Relaxed structures from a DFT study of the etch step NF3(g) → F (on 1 Mg) + NF2 (on 3 Mg and 1 O) (NF3 breaking its N-F bond) on bare MgO(100)

They can include metastable forms, forms that only their symmetry keeps from distorting, and reference structures, such as a clean host or a free molecule. Many lattices were held, and may come from another functional. Learned potentials proposed many of the starting structures, and made any amorphous part.

A slab (3 F, 48 Mg, 1 N and 48 O atoms), relaxed in r2SCAN+rVV10 with the first 32 atoms held:
100
Lattice="11.8655 0 0 0 11.8655 0 0 0 20" pbc="T T F"
O 1.464 1.476 6
O 4.431 1.476 6
O 7.397 1.476 6
O 10.364 1.476 6
Mg 2.948 2.96 6.04
Mg 5.915 2.96 6.04
Mg 8.881 2.96 6.04
Mg 11.847 2.96 6.04
O 1.464 4.442 6
O 4.431 4.442 6
O 7.397 4.442 6
O 10.364 4.442 6
Mg 2.948 5.926 6.04
Mg 5.915 5.926 6.04
Mg 8.881 5.926 6.04
Mg 11.847 5.926 6.04
O 1.464 7.408 6
O 4.431 7.408 6
O 7.397 7.408 6
O 10.364 7.408 6
Mg 2.948 8.892 6.04
Mg 5.915 8.892 6.04
Mg 8.881 8.892 6.04
Mg 11.847 8.892 6.04
O 1.464 10.375 6
O 4.431 10.375 6
O 7.397 10.375 6
O 10.364 10.375 6
Mg 2.948 11.859 6.04
Mg 5.915 11.859 6.04
Mg 8.881 11.859 6.04
Mg 11.847 11.859 6.04
Mg 1.465 1.477 8.117
Mg 4.431 1.476 8.116
Mg 7.397 1.477 8.116
Mg 10.364 1.475 8.117
O 2.949 2.96 8.115
O 5.914 2.959 8.116
O 8.881 2.96 8.115
O 11.846 2.96 8.115
Mg 1.465 4.442 8.116
Mg 4.431 4.443 8.116
Mg 7.397 4.442 8.116
Mg 10.364 4.443 8.116
O 2.948 5.926 8.115
O 5.915 5.926 8.115
O 8.88 5.926 8.115
O 11.847 5.926 8.115
Mg 1.465 7.41 8.115
Mg 4.431 7.408 8.116
Mg 7.397 7.41 8.116
Mg 10.364 7.408 8.116
O 2.949 8.892 8.114
O 5.914 8.892 8.116
O 8.881 8.892 8.115
O 11.846 8.891 8.114
Mg 1.464 10.375 8.117
Mg 4.431 10.376 8.116
Mg 7.397 10.375 8.116
Mg 10.364 10.376 8.116
O 2.948 11.858 8.115
O 5.915 11.858 8.116
O 8.88 11.858 8.115
O 11.847 11.858 8.116
O 1.468 1.48 10.23
O 4.432 1.477 10.233
O 7.397 1.476 10.232
O 10.361 1.478 10.231
Mg 2.947 2.96 10.188
Mg 5.915 2.96 10.189
Mg 8.88 2.959 10.189
Mg 11.848 2.962 10.187
O 1.464 4.444 10.232
O 4.431 4.443 10.233
O 7.398 4.443 10.232
O 10.364 4.443 10.233
Mg 2.949 5.926 10.189
Mg 5.913 5.926 10.189
Mg 8.882 5.926 10.189
Mg 11.846 5.926 10.188
O 1.465 7.408 10.231
O 4.431 7.41 10.232
O 7.398 7.409 10.232
O 10.364 7.41 10.232
Mg 2.947 8.892 10.188
Mg 5.915 8.893 10.189
Mg 8.88 8.893 10.188
Mg 11.848 8.891 10.185
O 1.466 10.372 10.23
O 4.431 10.375 10.233
O 7.397 10.376 10.232
O 10.362 10.373 10.231
Mg 2.951 11.859 10.188
Mg 5.914 11.859 10.189
Mg 8.881 11.859 10.186
Mg 11.844 11.857 10.196
N 0.268 0.184 12.63
F 1.559 11.861 13.076
F 11.828 1.42 13.158
F 11.421 11.201 13.452

A slab (3 F, 48 Mg, 1 N and 48 O atoms), relaxed in r2SCAN+rVV10 with the first 32 atoms held:
100
Lattice="11.8655 0 0 0 11.8655 0 0 0 20" pbc="T T F"
O 1.464 1.476 6
O 4.431 1.476 6
O 7.397 1.476 6
O 10.364 1.476 6
Mg 2.948 2.96 6.04
Mg 5.915 2.96 6.04
Mg 8.881 2.96 6.04
Mg 11.847 2.96 6.04
O 1.464 4.442 6
O 4.431 4.442 6
O 7.397 4.442 6
O 10.364 4.442 6
Mg 2.948 5.926 6.04
Mg 5.915 5.926 6.04
Mg 8.881 5.926 6.04
Mg 11.847 5.926 6.04
O 1.464 7.408 6
O 4.431 7.408 6
O 7.397 7.408 6
O 10.364 7.408 6
Mg 2.948 8.892 6.04
Mg 5.915 8.892 6.04
Mg 8.881 8.892 6.04
Mg 11.847 8.892 6.04
O 1.464 10.375 6
O 4.431 10.375 6
O 7.397 10.375 6
O 10.364 10.375 6
Mg 2.948 11.859 6.04
Mg 5.915 11.859 6.04
Mg 8.881 11.859 6.04
Mg 11.847 11.859 6.04
Mg 1.431 1.443 8.023
O -0.001 0.011 8.07
Mg 4.434 1.473 8.129
Mg 7.411 1.473 8.107
O 5.911 2.963 8.114
O 8.892 2.956 8.124
Mg 1.463 4.444 8.129
Mg 7.405 4.443 8.117
Mg 10.351 4.448 8.108
Mg 4.452 4.465 8.098
O 2.952 5.923 8.113
O 5.918 5.929 8.108
O 8.877 5.921 8.108
O 11.848 5.917 8.113
Mg 1.461 7.423 8.107
Mg 4.432 7.416 8.116
Mg 7.399 7.411 8.104
Mg 10.356 7.415 8.111
O 2.945 8.903 8.124
O 5.91 8.888 8.108
O 8.866 8.877 8.096
O 11.85 8.886 8.117
Mg 4.437 10.363 8.109
Mg 7.405 10.366 8.111
Mg 10.381 10.393 8.123
O 5.907 11.859 8.113
O 8.874 11.862 8.117
O 2.933 0.018 8.171
Mg 10.399 1.432 8.174
O 0.006 2.944 8.171
O 2.93 2.941 8.151
Mg 1.42 10.411 8.174
O 10.276 10.286 10.146
O 4.433 1.491 10.228
O 7.399 1.472 10.22
Mg 8.867 2.945 10.203
Mg 5.954 2.96 10.187
Mg 3.096 3.107 10.19
Mg 11.722 3.09 10.249
O 1.48 4.443 10.227
O 7.402 4.44 10.227
O 4.476 4.486 10.223
O 10.336 4.476 10.23
Mg 5.929 5.941 10.189
Mg 8.876 5.931 10.19
Mg 2.949 5.965 10.187
Mg 11.842 5.957 10.186
O 1.461 7.409 10.22
O 4.428 7.413 10.227
O 7.392 7.403 10.221
O 10.358 7.389 10.214
Mg 2.934 8.879 10.202
Mg 5.921 8.887 10.19
Mg 8.861 8.872 10.186
Mg 11.823 8.865 10.198
O 4.466 10.346 10.23
O 7.379 10.369 10.215
Mg 3.081 11.733 10.249
Mg 8.856 11.833 10.197
Mg 5.948 11.853 10.186
O 10.392 1.471 10.274
O 1.461 10.403 10.273
O 1.618 1.629 10.409
Mg 11.539 11.547 10.917
N 1.155 1.165 11.488
F 2.366 0.741 12.278
F 0.74 2.374 12.283
F 11.215 11.215 12.672

A slab (3 F, 48 Mg, 1 N and 48 O atoms), relaxed in r2SCAN+rVV10 with the first 32 atoms held:
100
Lattice="11.8655 0 0 0 11.8655 0 0 0 20" pbc="T T F"
O 1.464 1.476 6
O 4.431 1.476 6
O 7.397 1.476 6
O 10.364 1.476 6
Mg 2.948 2.96 6.04
Mg 5.915 2.96 6.04
Mg 8.881 2.96 6.04
Mg 11.847 2.96 6.04
O 1.464 4.442 6
O 4.431 4.442 6
O 7.397 4.442 6
O 10.364 4.442 6
Mg 2.948 5.926 6.04
Mg 5.915 5.926 6.04
Mg 8.881 5.926 6.04
Mg 11.847 5.926 6.04
O 1.464 7.408 6
O 4.431 7.408 6
O 7.397 7.408 6
O 10.364 7.408 6
Mg 2.948 8.892 6.04
Mg 5.915 8.892 6.04
Mg 8.881 8.892 6.04
Mg 11.847 8.892 6.04
O 1.464 10.375 6
O 4.431 10.375 6
O 7.397 10.375 6
O 10.364 10.375 6
Mg 2.948 11.859 6.04
Mg 5.915 11.859 6.04
Mg 8.881 11.859 6.04
Mg 11.847 11.859 6.04
Mg 1.465 1.477 8.117
Mg 4.431 1.475 8.117
Mg 7.398 1.477 8.116
Mg 10.364 1.476 8.116
O 2.949 2.96 8.115
O 5.914 2.96 8.115
O 8.881 2.96 8.115
O 11.846 2.96 8.114
Mg 1.464 4.442 8.116
Mg 4.431 4.443 8.116
Mg 7.397 4.442 8.116
Mg 10.364 4.444 8.116
O 2.948 5.926 8.115
O 5.915 5.926 8.115
O 8.88 5.926 8.115
O 11.847 5.926 8.115
Mg 1.465 7.41 8.116
Mg 4.431 7.408 8.116
Mg 7.397 7.41 8.116
Mg 10.364 7.408 8.116
O 2.949 8.891 8.114
O 5.914 8.892 8.115
O 8.881 8.892 8.115
O 11.846 8.892 8.115
Mg 1.465 10.375 8.117
Mg 4.431 10.376 8.117
Mg 7.397 10.374 8.116
Mg 10.364 10.376 8.116
O 2.948 11.858 8.117
O 5.915 11.858 8.115
O 8.88 11.858 8.115
O 11.847 11.858 8.115
O 1.46 1.481 10.228
O 4.433 1.478 10.231
O 7.398 1.476 10.232
O 10.363 1.477 10.232
Mg 2.947 2.962 10.187
Mg 5.915 2.96 10.189
Mg 8.88 2.96 10.189
Mg 11.847 2.961 10.187
O 1.465 4.444 10.232
O 4.431 4.443 10.233
O 7.397 4.443 10.232
O 10.364 4.443 10.232
Mg 2.949 5.926 10.189
Mg 5.913 5.926 10.189
Mg 8.882 5.926 10.189
Mg 11.846 5.926 10.189
O 1.465 7.408 10.232
O 4.431 7.409 10.232
O 7.398 7.409 10.232
O 10.364 7.41 10.232
Mg 2.947 8.891 10.186
Mg 5.915 8.893 10.189
Mg 8.88 8.893 10.189
Mg 11.848 8.892 10.188
O 1.463 10.372 10.23
O 4.433 10.373 10.232
O 7.398 10.376 10.232
O 10.364 10.375 10.233
Mg 2.95 11.857 10.195
Mg 5.915 11.859 10.186
Mg 8.881 11.859 10.189
Mg 11.844 11.859 10.187
N 2.636 0.174 12.629
F 1.34 11.848 13.061
F 2.932 1.413 13.155
F 3.341 11.196 13.461
